Relaxed structures: MgS/Zn0.625Cd0.375S0.625Se0.375 on Zn0.875Mg0.125Se(110)

Each layer is strained to the substrate's lattice, and an alloy is one quasirandom cell.

Bulk Zn0.625Cd0.375S0.625Se0.375, strained in its (110) plane (6 Cd, 10 S, 6 Se and 10 Zn atoms), relaxed in r2SCAN+rVV10:
32
Lattice="8.037 0 0 0 11.366 0 0 0 7.9451" pbc="T T T"
S 6.015 4.523 1.01
Zn 0.028 5.67 0.985
Zn 3.969 5.728 1.04
S 1.92 9.768 0.989
Cd 3.903 11.334 1.031
S 2.001 4.389 1.126
Se 6.108 9.921 1.089
Zn 0.118 11.273 1.088
Cd 6.108 2.848 2.919
Zn 2.043 8.453 2.917
S 0.172 1.376 2.955
S 3.893 1.61 2.95
Zn 1.983 2.934 2.971
Se 0.008 7.091 2.966
S 3.991 7.124 2.959
Zn 5.976 8.401 2.975
S 2.005 4.381 4.831
Cd 3.973 0.052 4.927
Zn 3.901 5.787 4.917
Se 6.11 9.92 4.864
Zn 0.064 11.342 4.861
Se 6.013 4.504 4.957
Zn 0.098 5.725 4.982
Se 1.94 9.775 4.976
Cd 6.041 8.328 6.949
Se 0.039 1.251 6.968
S 3.994 1.477 6.98
Cd 6.039 2.908 7.021
Cd 2.006 3.004 6.954
S 0.14 6.948 6.973
S 3.866 6.987 6.97
Zn 1.979 8.389 7.021

A superlattice of the two layers (12 Cd, 32 Mg, 52 S, 12 Se and 20 Zn atoms), relaxed in r2SCAN:
128
Lattice="8.037 0 0 0 11.366 0 0 0 31.7535" pbc="T T T"
Mg 3.995 5.714 1.013
S 2.015 9.815 0.957
Mg 0.019 11.238 1.032
S 2.01 4.315 1.123
Mg 0.016 5.695 1.063
S 6.014 9.912 1.102
Mg 3.99 11.276 1.055
S 6.021 4.361 1.16
S 0.002 1.373 2.979
S 4.011 1.378 3.017
Mg 2.009 2.787 3.023
Mg 6.023 2.788 3.027
S 4.015 7.095 3.031
S 8.035 7.106 3.049
Mg 2.01 8.482 3.013
Mg 6.021 8.484 3.068
S 2.004 4.227 5.003
S 6.027 4.225 5.008
Mg 4.016 5.631 4.995
Mg 8.034 5.633 5
S 2.006 9.93 4.986
S 6.027 9.936 5.027
Mg 4.015 11.33 5.005
Mg 8.036 11.337 4.996
S 0 1.394 6.99
S 4.014 1.402 6.976
Mg 2.006 2.804 6.988
Mg 6.027 2.799 6.986
S 0 7.077 6.974
S 4.015 7.074 6.979
Mg 2.007 8.484 6.967
Mg 6.026 8.478 6.985
Mg 4.015 11.318 8.938
S 2.007 4.238 8.966
S 6.027 4.243 8.955
Mg 0.001 5.646 8.953
Mg 4.015 5.648 8.97
S 2.008 9.916 8.953
S 6.026 9.923 8.953
Mg 0.001 11.324 8.975
S 4.017 1.388 10.906
Mg 2.008 2.788 10.935
Mg 6.028 2.788 10.916
S 0.001 7.097 10.92
Mg 2.01 8.496 10.945
Mg 6.025 8.491 10.927
S 8.036 1.379 10.973
S 4.016 7.084 10.958
S 2.002 4.241 12.897
S 6.035 4.248 12.866
Mg 0.005 5.635 12.872
Mg 4.013 5.633 12.935
S 2.01 9.922 12.94
S 6.028 9.917 12.908
Mg 4.02 11.327 12.888
Mg 0.001 11.332 12.984
S 4.016 1.514 14.764
Mg 6.038 8.411 14.832
Mg 1.995 2.863 14.911
Mg 6.053 2.851 14.866
S 0.018 7.031 14.868
S 3.995 7.057 14.939
Mg 1.992 8.472 14.908
S 0.016 1.407 14.988
S 6.017 4.436 16.723
Cd 3.948 0.051 16.828
Zn 0.015 5.651 16.766
Se 6.129 9.963 16.848
Zn 0.09 0.037 16.916
S 2.008 4.356 16.866
Zn 3.996 5.703 16.869
S 1.911 9.918 16.887
Cd 6.101 2.899 18.74
Se 0.013 7.093 18.747
Zn 5.986 8.432 18.744
Zn 2.04 8.487 18.737
S 0.161 1.437 18.816
S 3.893 1.65 18.783
Zn 1.983 2.985 18.781
S 3.995 7.14 18.767
S 2.005 4.421 20.648
Zn 3.896 5.831 20.743
Se 6.116 9.936 20.651
Zn 0.071 11.359 20.682
Cd 3.975 0.071 20.752
Se 6.009 4.546 20.777
Zn 0.095 5.768 20.797
Se 1.943 9.789 20.81
Se 0.041 1.276 22.782
S 3.997 1.498 22.812
Cd 6.043 2.934 22.835
Cd 2.009 3.028 22.767
S 0.136 6.979 22.798
S 3.873 7.022 22.797
Cd 6.043 8.374 22.763
Zn 1.98 8.416 22.864
Cd 3.914 0.009 24.831
S 6.02 4.534 24.788
Zn 0.028 5.693 24.754
Zn 3.983 5.747 24.801
S 1.927 9.804 24.768
Zn 0.122 11.303 24.848
S 2.009 4.416 24.889
Se 6.113 9.948 24.867
S 0.17 1.423 26.695
Cd 6.103 2.89 26.729
Zn 1.986 2.978 26.748
Se 0.006 7.103 26.75
S 3.994 7.146 26.717
Zn 2.041 8.471 26.687
S 3.892 1.641 26.771
Zn 5.976 8.426 26.757
Zn 0.068 0.008 28.575
S 2.007 4.407 28.633
Se 6.112 9.958 28.64
Zn 3.899 5.826 28.677
Se 1.941 9.813 28.732
Cd 3.974 0.094 28.765
Se 6.002 4.523 28.793
Zn 0.09 5.76 28.791
Se 0.021 1.291 30.655
Cd 2.031 2.975 30.731
S 3.884 7.056 30.693
Cd 6.008 2.904 30.848
S 0.121 7.027 30.764
Zn 1.988 8.444 30.794
Cd 6.034 8.441 30.779
S 3.996 1.401 30.907
